Relaxed structures: Fm-3m Rb2SnCl6(110) on F-43m AlAs(110)

1 cell of Rb2SnCl6(110) on 3 of AlAs(110), with [1-10] along [1-1-2]; the film is strained by −2.1% and −2.1% in the plane and +1.8% along its normal. The learned potential PET-MAD placed the film on the substrate, for up to three pairs of terminations. DFT then relaxed up to 6 Å on each side of the interface, with the rest of the substrate held and the rest of the film rigid, and the same atoms of each slab alone.

The interface (27 Al, 27 As, 36 Cl, 12 Rb and 6 Sn atoms), relaxed in r2SCAN+rVV10:
108
Lattice="4.0073 5.6672 0 -8.0146 5.6672 0 0 0 53.76" pbc="T T F"
As -2.008 4.08 6.931
As 2 4.08 6.931
As -2.008 9.747 6.931
Al -4.011 5.238 7.61
Al -0.003 5.238 7.61
Al -4.011 10.905 7.61
Al -2.003 2.849 9.053
Al 2.004 2.848 9.053
Al -2.003 8.516 9.053
As -0.001 1.425 9.166
As -4.008 7.093 9.166
As -0.001 7.093 9.166
As -2.003 4.222 11.129
As 2.005 4.222 11.129
As -2.003 9.889 11.129
Al -4.006 5.652 11.169
Al 0.001 5.652 11.169
Al -4.006 11.32 11.169
As 0 1.417 13.152
Al -2.004 2.834 13.152
Al 2.004 2.834 13.152
As -4.007 7.084 13.152
As 0 7.084 13.152
Al -2.004 8.501 13.152
Al 0 0 15.155
As -6.011 4.25 15.155
As -2.004 4.25 15.155
As 2.004 4.25 15.155
Al -4.007 5.667 15.155
Al 0 5.667 15.155
As 0 1.417 17.159
Al -2.004 2.834 17.159
Al 2.004 2.834 17.159
As -4.007 7.084 17.159
As 0 7.084 17.159
Al -2.004 8.501 17.159
As 1.992 4.293 19.093
Al -3.995 5.656 19.147
As -2.007 4.217 19.197
Al -7.997 5.67 19.17
Al -0.036 5.683 19.18
As -1.996 9.894 19.201
Al -6.027 8.456 20.993
As -3.988 7.105 21.145
As -0.024 1.43 21.18
As 0.009 7.063 21.218
Al -2.021 2.878 21.291
Al -1.981 8.547 21.294
As 1.989 4.381 22.846
Al -4.051 5.285 22.756
Al -7.866 5.6 23.116
Al -0.216 5.611 23.206
As -2.076 4.089 23.416
As -2.003 9.755 23.438
Cl -5.648 8.321 24.26
Cl -0.292 0.842 25.096
Cl -0.146 6.737 25.068
Sn 1.97 4.335 26.876
Rb -2.057 2.934 26.96
Cl -3.967 8.633 27.192
Rb -5.997 5.717 27.262
Cl 0.84 2.935 28.677
Cl 2.787 5.859 28.714
Cl -2.911 5.645 28.875
Cl -0.87 8.495 28.878
Sn -3.942 4.266 30.642
Cl -5.941 5.67 30.57
Rb -4.088 8.617 30.557
Cl -1.968 2.885 30.728
Rb 0.067 5.671 30.723
Cl -3.004 5.702 32.369
Cl -0.973 8.567 32.369
Cl 1.028 2.902 32.498
Cl 3.009 5.7 32.498
Rb -2.003 2.898 34.237
Sn 2.019 4.301 34.237
Rb -5.983 5.708 34.238
Cl 0.037 5.714 34.235
Cl -4.012 8.557 34.237
Cl 1.03 2.9 35.975
Cl 3.007 5.702 35.975
Cl -3.002 5.7 36.104
Cl -0.975 8.569 36.104
Cl -2.008 2.89 37.843
Sn -3.992 4.301 37.843
Cl -5.974 5.714 37.842
Rb 0.028 5.708 37.844
Rb -4.007 8.565 37.843
Cl -3.004 5.702 39.581
Cl -0.973 8.567 39.582
Cl 1.028 2.902 39.71
Cl 3.009 5.7 39.71
Sn 2.019 4.301 41.44
Cl 0.029 5.71 41.439
Cl -4.007 8.56 41.438
Rb -2.023 2.909 41.46
Rb -5.963 5.696 41.458
Cl 1.036 2.911 43.2
Cl 3.002 5.69 43.2
Cl -3.02 5.669 43.32
Cl -0.954 8.597 43.325
Rb -0.084 5.791 44.92
Rb -3.894 8.482 44.907
Cl -1.991 2.883 45.076
Sn -3.992 4.3 45.147
Cl -5.99 5.715 45.068
Cl -2.977 5.748 46.779
Cl -1.007 8.528 46.782

The strained slab of Fm-3m Rb2SnCl6(110) alone (36 Cl, 12 Rb and 6 Sn atoms), relaxed in r2SCAN+rVV10:
54
Lattice="4.0073 5.6672 0 -8.0146 5.6672 0 0 0 34.56" pbc="T T F"
Cl 0.992 2.856 6.553
Cl 3.042 5.755 6.554
Sn 2.018 4.304 8.179
Cl 0.019 5.718 8.274
Cl -3.997 8.557 8.269
Rb -1.883 2.813 8.421
Rb -6.102 5.796 8.416
Cl 1.05 2.932 10.01
Cl 2.989 5.674 10.01
Cl -3.008 5.698 10.125
Cl -0.97 8.578 10.125
Cl -2.003 2.899 11.883
Sn -3.993 4.305 11.877
Cl -5.982 5.711 11.883
Rb 0.054 5.695 11.855
Rb -4.031 8.582 11.854
Cl -3.004 5.706 13.609
Cl -0.973 8.571 13.609
Cl 1.029 2.905 13.738
Cl 3.009 5.704 13.738
Rb -2.003 2.901 15.477
Sn 2.019 4.305 15.477
Rb -5.983 5.712 15.478
Cl 0.037 5.718 15.475
Cl -4.012 8.56 15.477
Cl 1.03 2.904 17.215
Cl 3.007 5.706 17.215
Cl -3.002 5.704 17.344
Cl -0.975 8.573 17.344
Cl -2.008 2.893 19.083
Sn -3.992 4.305 19.083
Cl -5.974 5.718 19.081
Rb 0.028 5.712 19.084
Rb -4.007 8.569 19.083
Cl -3.004 5.706 20.821
Cl -0.973 8.571 20.822
Cl 1.029 2.905 20.95
Cl 3.009 5.704 20.95
Rb -2.023 2.913 22.7
Sn 2.019 4.305 22.68
Rb -5.963 5.699 22.698
Cl 0.029 5.714 22.679
Cl -4.007 8.563 22.678
Cl 1.036 2.914 24.44
Cl 3.002 5.694 24.44
Cl -3.02 5.672 24.56
Cl -0.954 8.6 24.565
Rb -3.894 8.485 26.147
Rb -0.084 5.794 26.16
Cl -1.991 2.887 26.316
Cl -5.99 5.719 26.308
Sn -3.992 4.304 26.387
Cl -2.977 5.752 28.019
Cl -1.007 8.532 28.022
